Relaxed structures: amorphous Sb50Ga12Te38

A learned potential made each cell by melting and quenching, and DFT then relaxed it at 0 K.

A cell of the glass, with its volume free (12 Ga, 50 Sb and 38 Te atoms), relaxed in r2SCAN+rVV10:
100
Lattice="14.9039 0 0 0 14.9039 0 0 0 14.9039" pbc="T T T"
Te 8.411 7.332 0.1
Sb 4.271 10.349 0.053
Te 11.067 10.75 0.262
Sb 9.938 2.15 0.558
Te 4.025 7.659 0.876
Sb 0.641 9.789 1.092
Sb 6.106 0.112 1.274
Te 0.063 3.647 1.347
Sb 12.336 6.981 1.308
Te 7.557 12.067 1.303
Sb 4.346 2.482 1.506
Sb 14.554 12.425 1.452
Ga 1.131 6.128 1.612
Te 1.869 14.256 1.821
Sb 9.306 4.145 2.52
Sb 8.105 8.772 2.531
Sb 11.022 9.067 2.775
Sb 5.186 11.216 2.75
Te 10.985 13.876 2.833
Sb 14.517 7.852 3.011
Ga 8.79 12.718 3.519
Sb 4.262 13.894 3.514
Te 11.793 3.065 3.557
Sb 5.195 4.041 3.756
Sb 2.778 5.642 3.802
Te 7.99 2.229 4.167
Te 2.405 10.232 4.166
Ga 10.288 0.938 4.347
Sb 4.588 7.952 4.411
Te 7.403 6.853 4.497
Sb 1.674 2.837 4.667
Te 0.102 0.32 4.994
Te 11.018 6.855 5.145
Te 6.944 13.896 5.079
Te 9.225 10.77 5.342
Sb 4.273 1.822 5.365
Te 13.444 10.468 5.431
Sb 13.624 5.706 5.804
Sb 3.085 12.435 5.851
Sb 5.873 11.368 5.96
Sb 12.924 13.327 5.993
Sb 12.418 3.106 6.452
Sb 0.62 8.813 6.576
Te 10.535 0.056 6.931
Sb 3.589 7.199 7.026
Sb 11.26 9.13 7.044
Sb 9.686 4.278 7.083
Sb 1.638 4.24 7.195
Ga 9.36 12.58 7.303
Ga 0.515 0.336 7.583
Sb 5.887 5.551 7.594
Te 7.873 2.212 7.986
Sb 4.353 3.113 7.953
Sb 13.536 7.356 8.193
Te 8.37 8.155 8.243
Te 3.034 0.055 8.298
Sb 1.725 10.764 8.459
Te 14.672 2.67 8.623
Sb 4.369 9.472 8.596
Te 6.999 12.366 8.572
Te 14.023 13.263 8.574
Te 10.887 11.473 9.202
Te 10.949 4.942 9.543
Ga 8.518 10.381 9.643
Sb 0.944 6.855 9.967
Ga 5.378 5.836 10.185
Ga 9.303 6.89 10.379
Sb 0.161 9.595 10.606
Sb 9.171 14.594 10.583
Te 11.775 0.993 10.67
Sb 7.748 2.259 10.885
Te 3.511 4.056 10.909
Sb 3.437 12.149 10.862
Sb 1.977 14.644 10.95
Te 3.999 8.03 10.993
Ga 10.258 3.107 11.469
Te 11.184 8.174 11.668
Te 7.442 5.758 11.835
Sb 14.027 5.801 11.988
Te 5.826 13.348 12.125
Te 0.046 3.127 12.176
Te 7.725 10.406 12.152
Te 13.035 12.147 12.208
Sb 4.249 0.845 12.398
Sb 1.957 10.489 12.79
Ga 11.955 14.443 12.925
Te 9.383 13.924 13.354
Sb 3.476 5.144 13.517
Sb 5.955 8.292 13.54
Ga 9.661 9.202 13.491
Sb 0.432 12.925 13.589
Sb 10.925 4.314 13.797
Te 1.029 6.91 13.817
Sb 7.538 1.596 13.971
Ga 13.217 3.007 14.148
Sb 13.267 9.034 14.325
Sb 2.063 2.737 14.427
Sb 4.017 13.763 14.55
Te 6.064 4.025 14.786
Te 13.309 0.512 14.896

A cell of the glass, with its volume free (12 Ga, 50 Sb and 38 Te atoms), relaxed in r2SCAN+rVV10:
100
Lattice="14.9699 0 0 0 14.9699 0 0 0 14.9699" pbc="T T T"
Sb 3.236 10.132 0.094
Sb 13.85 7.915 0.376
Te 14.592 5.26 0.822
Sb 13.499 2.268 0.911
Sb 9.181 1.482 0.97
Te 1.202 11.919 0.954
Te 6.376 5.236 1.219
Sb 10.606 13.944 1.553
Sb 4.262 14.214 1.608
Sb 13.407 14.468 1.735
Te 4.624 2.248 1.939
Te 2.679 8.019 1.901
Te 5.188 11.253 1.891
Sb 11.492 10.906 2.174
Te 8.767 10.273 2.342
Te 10.895 6.305 2.382
Te 6.915 14.248 2.949
Sb 2.539 4.679 2.954
Sb 13.423 8.798 3.102
Sb 12.21 3.011 3.419
Sb 8.365 5.414 3.354
Sb 1.344 9.97 3.541
Sb 9.295 2.655 3.641
Sb 0.086 6.192 3.683
Sb 2.519 14.087 3.96
Te 1.172 2.39 4.073
Sb 6.136 1.688 4.218
Sb 10.414 14.341 4.422
Sb 13.095 0.471 4.479
Sb 3.812 11.514 4.551
Te 5.613 8.764 4.892
Sb 11.621 11.792 4.935
Te 14.438 12.443 4.876
Te 4.379 4.941 5.079
Sb 8.977 8.593 5.201
Sb 13.671 4.351 5.514
Te 1.197 8.106 5.73
Sb 11.913 8.384 5.721
Sb 4.185 0.3 5.97
Sb 11.101 5.657 5.974
Ga 3.722 7.314 5.986
Sb 6.397 12.926 6.057
Te 8.869 11.25 6.174
Sb 2.474 2.602 6.573
Sb 9.282 2.478 7.129
Ga 14.696 11.498 7.332
Te 2.347 11.611 7.426
Ga 6.039 9.137 7.477
Te 0.488 0.867 7.613
Sb 11.967 1.388 7.66
Sb 8.194 14.838 7.769
Te 8.301 7.874 7.939
Ga 13.207 9.598 7.882
Sb 10.824 13.776 8.409
Te 5.798 11.541 8.484
Sb 6.735 5.101 8.643
Te 4.08 7.675 8.643
Sb 11.064 6.127 8.829
Te 5.458 2.445 8.903
Te 0.099 8.049 9.109
Ga 2.315 9.633 9.135
Sb 13.561 4.734 9.345
Te 11.117 10.354 9.493
Sb 9.195 4.031 9.603
Te 14.411 13.055 9.617
Ga 6.931 0.582 10.026
Ga 1.09 1.776 9.981
Te 2.005 4.214 9.987
Sb 12.071 2.476 10.361
Te 3.05 0.039 10.591
Sb 7.454 8.852 10.929
Ga 10.047 14.07 11.02
Ga 12.819 11.599 11.101
Sb 5.799 13.413 11.224
Sb 6.161 6.252 11.276
Te 2.904 10.688 11.443
Ga 1.544 12.928 11.388
Sb 10.308 8.427 11.524
Te 8.292 12.102 11.542
Te 8.869 1.339 11.627
Ga 14.879 7.904 11.719
Te 14.252 1.434 11.847
Te 13.441 5.629 12.05
Sb 1.206 4.572 12.697
Sb 8.431 5.287 12.701
Te 2.212 7.215 12.709
Te 4.415 3.602 12.829
Te 13.96 10.063 12.87
Te 11.695 13.215 12.877
Ga 3.811 1.031 12.957
Sb 6.367 9.297 13.57
Sb 0.313 13.607 13.735
Te 5.963 14.693 13.746
Sb 10.701 10.136 13.868
Sb 6.9 3.166 14.159
Te 11.181 2.818 14.456
Sb 11.111 7.231 14.633
Sb 8.134 11.394 14.557
Te 1.862 0.78 14.709
Sb 7.966 7.26 14.806

A cell of the glass, with its volume free (12 Ga, 50 Sb and 38 Te atoms), relaxed in r2SCAN+rVV10:
100
Lattice="14.9384 0 0 0 14.9384 0 0 0 14.9384" pbc="T T T"
Sb 5.269 4.292 0.018
Te 12.385 14.305 0.006
Sb 7.106 8.581 0.3
Sb 13.956 8.968 0.34
Sb 5.721 11.098 0.309
Te 1.789 8.193 0.525
Te 10.604 6.503 0.564
Ga 14.663 13.273 0.721
Te 11.018 10.824 1.005
Te 1.151 0.382 1.548
Ga 13.784 4.453 1.593
Sb 2.974 4.152 1.812
Sb 7.295 5.01 1.956
Sb 2.304 11.236 2.054
Sb 5.289 13.704 2.112
Te 5.188 1.572 2.234
Sb 12.898 6.961 2.186
Sb 7.936 2.207 2.465
Te 14.426 11.245 2.501
Te 5.471 8.048 2.622
Sb 8.725 13.871 2.758
Sb 2.647 6.852 2.9
Sb 9.028 10.985 2.983
Sb 2.659 13.78 3.42
Sb 13.966 2.619 3.567
Sb 8.961 7.483 3.684
Te 11.07 0.007 3.901
Te 10.244 4.885 4.033
Sb 5.619 4.892 4.307
Te 3.021 10.189 4.554
Sb 6.599 13.868 4.732
Sb 1.641 3.183 4.78
Sb 0.584 5.879 4.87
Sb 10.977 11.299 5.027
Te 14.912 13.363 5.086
Sb 11.122 8.44 5.259
Sb 6.461 11.056 5.407
Sb 6.718 7.314 5.494
Te 6.95 2.682 5.571
Sb 12.915 4.268 5.754
Te 14.245 9.226 5.802
Ga 1.091 11.127 6.061
Ga 9.057 4.079 6.231
Te 3.681 0.099 6.359
Ga 10.641 0.087 6.468
Ga 8.809 11.635 6.535
Sb 2.578 6.999 6.709
Sb 0.048 2.495 7.115
Te 3.873 4.575 7.302
Te 10.999 2.64 7.357
Sb 1.062 14.648 7.39
Te 8.448 14.091 7.465
Ga 10.091 8.022 7.641
Te 8.205 6.095 7.775
Te 12.482 13.616 7.848
Sb 4.947 11.628 7.887
Ga 13.827 8.575 8.229
Sb 2.119 11.792 8.455
Sb 5.056 0.887 8.849
Te 9.165 10.259 8.802
Sb 4.959 8.946 9.027
Te 12.013 6.819 9.059
Te 0.997 7.184 9.095
Sb 1.577 3.65 9.306
Ga 11.232 11.883 9.404
Sb 13.053 1.095 9.744
Te 8.482 1.893 9.715
Sb 5.413 5.508 10.037
Te 13.475 10.443 10.12
Sb 6.043 13.331 10.071
Sb 2.527 1.051 10.2
Sb 2.386 9.466 10.236
Te 14.28 3.444 11.287
Ga 12.235 8.339 11.303
Sb 6.431 9.883 11.347
Sb 6.435 2.945 11.39
Te 10.252 13.298 11.442
Te 14.596 14.228 11.361
Sb 10.661 1.279 11.49
Te 10.323 4.612 11.509
Te 3.158 5.708 11.704
Sb 3.563 12.852 11.666
Te 6.972 7.051 12.086
Te 9.994 9.229 12.176
Sb 3.226 2.126 12.754
Te 13.899 7.008 12.833
Sb 12.81 12.535 12.838
Sb 6.694 14.76 12.896
Sb 4.08 10.276 12.973
Sb 8.213 4.065 13.395
Sb 0.371 1.905 13.532
Ga 11.906 5.345 13.47
Te 0.811 11.859 13.732
Sb 4.767 6.949 13.873
Te 7.822 12.326 13.861
Sb 4.035 14.541 13.993
Te 8.611 1.443 14.548
Ga 9.808 8.895 14.744
Te 12.279 3.163 14.799
Te 0.959 4.525 14.806

A cell of the glass, with its volume free (12 Ga, 50 Sb and 38 Te atoms), relaxed in r2SCAN+rVV10:
100
Lattice="14.8721 0 0 0 14.8721 0 0 0 14.8721" pbc="T T T"
Sb 6.016 8.922 0.122
Sb 9.732 8.913 0.503
Sb 14.02 10.104 0.461
Sb 7.348 2.476 0.726
Ga 13.044 5.816 0.791
Te 13.016 3.222 1.12
Sb 9.554 11.704 1.078
Te 0.789 6.23 1.301
Sb 2.429 10.477 1.265
Te 2.763 2.027 1.723
Sb 5.236 6.009 1.718
Te 7.281 14.75 1.82
Ga 0.571 3.65 1.956
Te 4.811 12.077 1.981
Sb 0.954 14.65 1.952
Sb 12.325 11.927 2.054
Sb 9.493 3.358 2.516
Te 11.814 7.405 2.58
Sb 9.668 0.606 3.434
Sb 5.355 3.62 3.496
Te 7.224 8.353 3.516
Te 3.304 7.045 3.563
Sb 14.453 7.546 3.724
Ga 6.164 10.81 3.946
Sb 2.563 13.659 4.138
Sb 5.344 0.734 4.235
Sb 13.584 14.04 4.29
Te 0.694 11.491 4.36
Te 0.753 3.315 4.546
Te 12.198 1.773 4.806
Sb 7.86 4.219 4.818
Te 10.884 10.502 4.806
Te 7.919 12.574 4.765
Ga 5.24 7.789 5.233
Sb 13.697 5.298 5.43
Sb 9.657 8.041 5.496
Sb 7.807 1.395 5.625
Sb 3.441 4.434 5.59
Te 4.423 10.252 5.846
Sb 13.564 9.399 6.12
Sb 0.802 0.067 6.189
Sb 11.856 13.051 6.55
Sb 3.81 1.639 6.597
Sb 1.448 8.392 6.745
Te 5.631 5.955 7.031
Ga 7.846 11.699 7.208
Sb 1.266 12.257 7.156
Te 11.964 7.445 7.334
Sb 12.626 0.825 7.522
Sb 0.872 5.736 7.49
Te 7.883 9.029 7.627
Te 10.049 4.033 7.968
Te 5.385 12.438 8.049
Sb 6.058 2.386 8.146
Sb 13.576 11.453 8.21
Sb 9.908 1.169 8.384
Te 9.759 12.635 8.74
Te 0.94 2.708 9.147
Sb 13.116 3.723 9.177
Sb 2.518 9.183 9.302
Sb 7.885 5.307 9.456
Te 6.563 14.721 9.5
Sb 9.973 9.55 9.616
Sb 3.191 6.382 9.726
Sb 14.011 6.413 9.75
Te 2.421 13.803 10.127
Sb 5.567 10.336 10.222
Te 4.327 3.123 10.409
Te 13.273 14.08 10.455
Te 9.942 6.807 10.746
Ga 0.596 0.693 10.786
Ga 11.14 0.791 10.762
Ga 4.358 0.523 10.9
Te 0.369 9.756 11.082
Te 5.662 7.087 11.198
Sb 8.131 10.954 11.384
Te 7.592 3.262 11.594
Sb 1.202 5.435 11.575
Te 12.394 2.86 11.797
Te 11.675 10.959 11.984
Te 9.294 14.677 12.449
Sb 4.26 11.743 12.498
Ga 6.145 5.107 12.927
Sb 9.976 4.255 12.998
Sb 8.003 8.43 12.984
Sb 0.635 7.823 13.141
Te 12.674 6.708 13.155
Te 0.771 1.453 13.284
Te 5.164 0.398 13.387
Sb 14.509 12.216 13.384
Sb 3.469 9.199 13.681
Ga 10.617 12.692 13.713
Ga 11.927 9.184 13.943
Ga 3.211 1.995 13.962
Te 3.813 4.752 14.131
Sb 9.925 1.763 14.531
Sb 6.483 11.694 14.479
Te 7.977 5.726 14.721
Sb 2.089 12.995 14.725
Te 12.723 13.993 14.854

A cell of the glass, with its volume free (12 Ga, 50 Sb and 38 Te atoms), relaxed in r2SCAN+rVV10:
100
Lattice="14.9461 0 0 0 14.9461 0 0 0 14.9461" pbc="T T T"
Sb 13.876 1.168 0.252
Te 2.284 5.518 0.546
Ga 3.086 1.729 0.784
Te 12.822 8.736 0.946
Sb 5.331 8.886 1.024
Te 7.073 14.702 1.089
Ga 7.212 2.388 1.218
Sb 14.888 10.643 1.355
Sb 5.99 6.149 1.649
Sb 10.994 13.143 1.586
Sb 12.803 3.261 1.805
Te 1.064 1.571 2.434
Te 7.761 11.024 2.449
Sb 4.117 12.692 2.427
Sb 4.86 2.49 2.595
Te 9.153 3.08 2.754
Sb 0.359 4.298 2.811
Te 2.035 7.988 2.841
Sb 11.284 10.641 3.174
Te 13.013 14.404 3.15
Sb 12.185 6.457 3.327
Ga 4.009 6.47 3.515
Sb 9.649 7.723 3.559
Sb 8.732 13.444 3.589
Sb 5.646 14.792 3.674
Sb 7.787 5.487 3.815
Sb 13.8 11.792 3.891
Sb 5.685 10.314 4.321
Sb 1.99 12.768 4.378
Te 3.673 4.079 4.662
Te 11.482 4.397 5.169
Te 5.805 7.591 5.151
Te 13.505 8.445 5.188
Sb 2.513 9.932 5.352
Te 10.184 11.901 5.577
Sb 14.211 3.991 5.736
Sb 1.376 1.507 6.026
Te 10.907 0.975 6.08
Te 3.513 14.472 6.149
Sb 10.013 8.223 6.487
Ga 14.557 6.522 6.666
Te 2.25 6.709 6.666
Sb 0.125 10.563 6.85
Sb 6.886 11.287 6.781
Te 14.419 14.473 6.815
Te 7.369 3.992 6.927
Ga 9.02 2.06 7.49
Sb 5.331 2.168 7.651
Sb 10.504 5.62 7.739
Sb 7.465 8.652 7.844
Sb 4.082 11.268 7.751
Te 7.217 0.015 7.899
Sb 12.312 11.862 8.363
Sb 12.247 0.771 8.555
Sb 1.721 2.911 8.576
Sb 13.826 3.393 8.609
Sb 13.084 6.336 8.946
Sb 11.628 9.101 8.91
Sb 1.078 13.347 8.905
Ga 2.433 7.581 9.109
Te 0.363 9.213 9.348
Te 9.697 12.489 9.384
Te 4.486 9.199 9.663
Sb 4.431 13.459 9.844
Te 9.968 2.487 9.946
Sb 8.985 9.43 10.172
Ga 7.706 1.174 10.274
Sb 1.08 0.897 10.507
Te 5.543 2.734 10.452
Te 8.917 6.5 10.454
Sb 14.021 12.212 10.722
Te 2.339 5.623 10.866
Sb 6.694 12.271 11.126
Sb 2.948 11.434 11.535
Te 12.541 14.446 11.784
Sb 3.593 0.661 11.884
Ga 10.216 13.206 11.883
Sb 0.247 7.132 11.997
Te 12.312 8.869 11.966
Ga 10.622 6.831 12.423
Te 7.912 14.571 12.371
Te 12.057 4.63 12.459
Te 5.366 6.844 12.454
Sb 0.17 2.964 13.046
Te 1.686 13.609 13.252
Sb 5.148 11.5 13.377
Te 1.608 9.142 13.53
Sb 6.812 9.117 13.466
Sb 2.99 3.248 13.577
Te 7.299 3.188 13.679
Te 9.5 11.566 13.893
Ga 11.818 10.385 14.055
Ga 7.077 5.71 14.195
Sb 14.363 5.475 14.266
Te 10.933 1.042 14.426
Ga 3.571 7.622 14.388
Te 13.512 12.354 14.5
Te 9.321 7.08 14.698
Sb 10.561 3.782 14.89
Sb 3.961 14.287 14.939

A cell of the glass, with its volume free (12 Ga, 50 Sb and 38 Te atoms), relaxed in r2SCAN+rVV10:
100
Lattice="14.9175 0 0 0 14.9175 0 0 0 14.9175" pbc="T T T"
Te 14.126 3.986 0.049
Sb 11.48 8.062 0.054
Ga 2.38 6.859 0.519
Sb 8.416 13.093 0.678
Ga 8.978 8.039 0.914
Sb 3.877 14.869 1.037
Te 8.634 5.319 1.199
Te 4.785 7.221 1.642
Sb 6.195 11.497 1.622
Te 11.803 0.931 1.655
Te 13.974 9.87 1.999
Sb 7.791 1.241 2.075
Sb 12.155 3.863 2.14
Te 4.283 3.328 2.308
Sb 0.825 1.611 2.53
Te 1.03 6.202 2.774
Sb 1.757 9.653 2.752
Te 8.226 9.198 3.145
Sb 5.821 14.04 3.092
Te 2.452 12.484 3.173
Sb 11.585 11.599 3.52
Ga 6.635 3.141 3.593
Sb 11.933 6.893 3.708
Sb 7.568 5.648 3.822
Sb 14.782 14.032 3.78
Sb 3.566 5.61 3.897
Sb 9.155 13.118 3.905
Sb 10.118 0.879 4.074
Sb 14.03 3.163 4.274
Ga 10.592 9.216 4.323
Sb 2.931 1.389 4.47
Te 4.523 9.537 4.817
Te 10.147 4.963 4.868
Te 12.73 0.794 5.332
Te 6.181 1.882 5.941
Te 12.988 12.042 5.894
Te 2.335 3.701 6.007
Sb 13.632 6.449 6.003
Sb 2.732 11.616 5.983
Sb 0.38 8.833 6.063
Sb 6.748 10.835 6.077
Te 1.23 14.508 6.216
Te 5.958 6.057 6.715
Sb 5.119 13.132 6.707
Sb 2.753 7.378 6.949
Te 8.889 13.456 6.947
Te 10.158 9.189 6.998
Ga 4.755 3.76 7.081
Ga 10.881 11.756 7.398
Sb 8.459 2.497 7.831
Sb 11.916 3.913 7.837
Ga 12.371 7.865 7.878
Sb 8.499 5.476 8.038
Te 14.441 2.701 8.229
Sb 6.564 9.151 8.442
Sb 3.733 9.66 8.461
Te 14.293 9.615 8.667
Te 1.312 5.914 8.95
Sb 12.94 0.354 9.204
Sb 2.471 0.751 9.363
Te 4.945 12.834 9.537
Sb 11.411 6.116 9.639
Te 4.449 3.313 9.653
Te 0.546 13.41 9.653
Te 11.377 12.424 9.92
Sb 8.697 13.336 9.943
Te 10.688 2.299 9.96
Sb 6.747 1.705 10.055
Ga 0.828 8.068 10.429
Sb 7.054 5.875 10.464
Sb 7.096 11.043 10.583
Sb 13.789 5.18 10.923
Te 9.868 9.364 10.897
Sb 0.985 2.615 11.067
Sb 3.07 9.331 11.212
Sb 3.706 0.023 11.872
Te 13.803 0.872 11.93
Sb 7.928 3.578 11.919
Te 4.05 6.755 11.893
Ga 8.644 7.345 11.998
Sb 1.862 12.678 12.144
Te 13.679 10.677 12.318
Sb 14.532 7.291 12.69
Sb 10.272 14.616 12.733
Sb 12.348 3.356 12.831
Ga 11.273 9.917 13.054
Sb 7.215 14.076 13.089
Sb 1.833 5.525 13.224
Sb 5.421 3.927 13.327
Te 10.549 6.021 13.303
Te 2.273 1.8 13.552
Te 7.1 8.387 13.916
Te 4.667 12.615 14.35
Te 10.91 12.309 14.383
Sb 10.003 1.887 14.615
Ga 14.897 10.863 14.629
Te 0.623 13.428 14.569
Sb 6.066 1.416 14.702
Ga 6.364 5.941 14.838
Te 2.368 9.557 14.871
